Relaxed crystal structures

Ca2GeS4 (Pnma), relaxed in HSE06:
{"group": "Pnma", "cell": {"a": 13.802, "b": 8.223, "c": 6.32}, "sites": [["Ca", "4a", 0, 0, 0], ["Ca", "4c", 0.227, 0.25, 0.4872], ["Ge", "4c", 0.407, 0.25, 0.9097], ["S", "4c", 0.056, 0.25, 0.7273], ["S", "4c", 0.4063, 0.25, 0.2573], ["S", "8d", 0.1672, 0.5379, 0.2619]]}

Ca3GeSi2O9 (P-1), relaxed in HSE06:
{"group": "P-1", "cell": {"a": 7.162, "b": 7.409, "c": 8.017, "alpha": 103.4, "beta": 95.37, "gamma": 90.54}, "sites": [["Ca", "2i", 0.0326, 0.2556, 0.0054], ["Ca", "2i", 0.2647, 0.9216, 0.7077], ["Ca", "2i", 0.2662, 0.4326, 0.7087], ["Ge", "2i", 0.2279, 0.11, 0.3184], ["Si", "2i", 0.2273, 0.5517, 0.3189], ["Si", "2i", 0.4428, 0.773, 0.104], ["O", "2i", 0.0227, 0.034, 0.1882], ["O", "2i", 0.0341, 0.5673, 0.2021], ["O", "2i", 0.2364, 0.1279, 0.5338], ["O", "2i", 0.2335, 0.6344, 0.5221], ["O", "2i", 0.2722, 0.3302, 0.2783], ["O", "2i", 0.2983, 0.7254, 0.933], ["O", "2i", 0.334, 0.2347, 0.904], ["O", "2i", 0.4022, 0.6377, 0.2368], ["O", "2i", 0.4153, 0.9871, 0.2194]]}

Ca20Ge9Si3O44 (P1), relaxed in HSE06:
{"group": "P1", "cell": {"a": 6.966, "b": 12.47, "c": 13.467, "alpha": 115.24, "beta": 100.95, "gamma": 92}, "sites": [["Ca", "1a", 0, 0, 0], ["Ca", "1a", -0.0011, 0.4992, 0.5005], ["Ca", "1a", 0.0204, 0.2566, 0.7613], ["Ca", "1a", 0.0285, 0.7581, 0.2627], ["Ca", "1a", 0.1677, 0.6868, 0.9247], ["Ca", "1a", 0.1675, 0.1872, 0.428], ["Ca", "1a", 0.2436, 0.0132, 0.7769], ["Ca", "1a", 0.2468, 0.5124, 0.2772], ["Ca", "1a", 0.3897, 0.4388, 0.9382], ["Ca", "1a", 0.3879, 0.9434, 0.4444], ["Ca", "1a", 0.4128, 0.2008, 0.2038], ["Ca", "1a", 0.4118, 0.6999, 0.7033], ["Ca", "1a", 0.6264, 0.2007, 0.956], ["Ca", "1a", 0.6251, 0.6994, 0.457], ["Ca", "1a", 0.6959, 0.2371, 0.4871], ["Ca", "1a", 0.6982, 0.7381, 0.986], ["Ca", "1a", 0.7155, 0.9624, 0.7173], ["Ca", "1a", 0.7194, 0.4602, 0.218], ["Ca", "1a", 0.7838, 0.4984, 0.7491], ["Ca", "1a", 0.786, 0.0006, 0.248], ["Ge", "1a", 0.1456, 0.2702, 1.0008], ["Ge", "1a", 0.1447, 0.7702, 0.5016], ["Ge", "1a", 0.2623, 0.9335, 0.2038], ["Ge", "1a", 0.2638, 0.4291, 0.7022], ["Ge", "1a", 0.4995, 0.4468, 0.4665], ["Ge", "1a", 0.4996, 0.9484, 0.9655], ["Ge", "1a", 0.5167, 0.711, 0.1772], ["Ge", "1a", 0.9122, 0.7519, 0.7381], ["Ge", "1a", 0.914, 0.2516, 0.2385], ["Si", "1a", 0.516, 0.2125, 0.6763], ["Si", "1a", 0.8952, 0.4871, 0.0277], ["Si", "1a", 0.8934, 0.9864, 0.5274], ["O", "1a", 0.0031, 0.4052, 0.3043], ["O", "1a", 0.0007, 0.9056, 0.804], ["O", "1a", 0.0511, 0.3917, 0.9693], ["O", "1a", 0.0507, 0.8917, 0.4694], ["O", "1a", 0.077, 0.6513, 0.6869], ["O", "1a", 0.0774, 0.1505, 0.1864], ["O", "1a", 0.1124, 0.3588, 0.57], ["O", "1a", 0.1148, 0.8597, 0.0704], ["O", "1a", 0.1233, 0.9744, 0.3076], ["O", "1a", 0.1226, 0.4678, 0.805], ["O", "1a", 0.2863, 0.2305, 0.8974], ["O", "1a", 0.2857, 0.73, 0.3986], ["O", "1a", 0.297, 0.3397, 0.1331], ["O", "1a", 0.2975, 0.8411, 0.6336], ["O", "1a", 0.3353, 0.0492, 0.0169], ["O", "1a", 0.3354, 0.5481, 0.5172], ["O", "1a", 0.3515, 0.8133, 0.2398], ["O", "1a", 0.359, 0.3074, 0.7339], ["O", "1a", 0.4108, 0.2931, 0.4006], ["O", "1a", 0.4117, 0.7946, 0.8994], ["O", "1a", 0.4219, 0.6388, 0.0316], ["O", "1a", 0.425, 0.1436, 0.5405], ["O", "1a", 0.4668, 0.0374, 0.2494], ["O", "1a", 0.4647, 0.5362, 0.7503], ["O", "1a", 0.5441, 0.126, 0.7374], ["O", "1a", 0.5431, 0.6197, 0.2439], ["O", "1a", 0.5659, 0.486, 0.3646], ["O", "1a", 0.5637, 0.9892, 0.8638], ["O", "1a", 0.6887, 0.9065, 0.5119], ["O", "1a", 0.6904, 0.4078, 0.0135], ["O", "1a", 0.6965, 0.2488, 0.1459], ["O", "1a", 0.6941, 0.7495, 0.6465], ["O", "1a", 0.7168, 0.4499, 0.5594], ["O", "1a", 0.7175, 0.951, 0.0576], ["O", "1a", 0.721, 0.2919, 0.6919], ["O", "1a", 0.7349, 0.7952, 0.191], ["O", "1a", 0.8487, 0.2119, 0.3405], ["O", "1a", 0.8478, 0.7108, 0.8396], ["O", "1a", 0.8645, 0.0733, 0.4669], ["O", "1a", 0.8649, 0.5726, 0.9656], ["O", "1a", 0.9448, 0.1629, 0.9523], ["O", "1a", 0.9443, 0.6632, 0.4548], ["O", "1a", 0.9849, 0.0555, 0.6634], ["O", "1a", 0.9879, 0.5567, 0.1637]]}

Ca4GeSiO8 (F-43m), relaxed in HSE06:
{"group": "F-43m", "cell": {"a": 8.885}, "sites": [["Ca", "16e", 0.6244, 0.6244, 0.6244], ["Ge", "4a", 0, 0, 0], ["Si", "4c", 0.25, 0.25, 0.25], ["O", "16e", 0.3588, 0.3588, 0.3588], ["O", "16e", 0.8841, 0.8841, 0.8841]]}
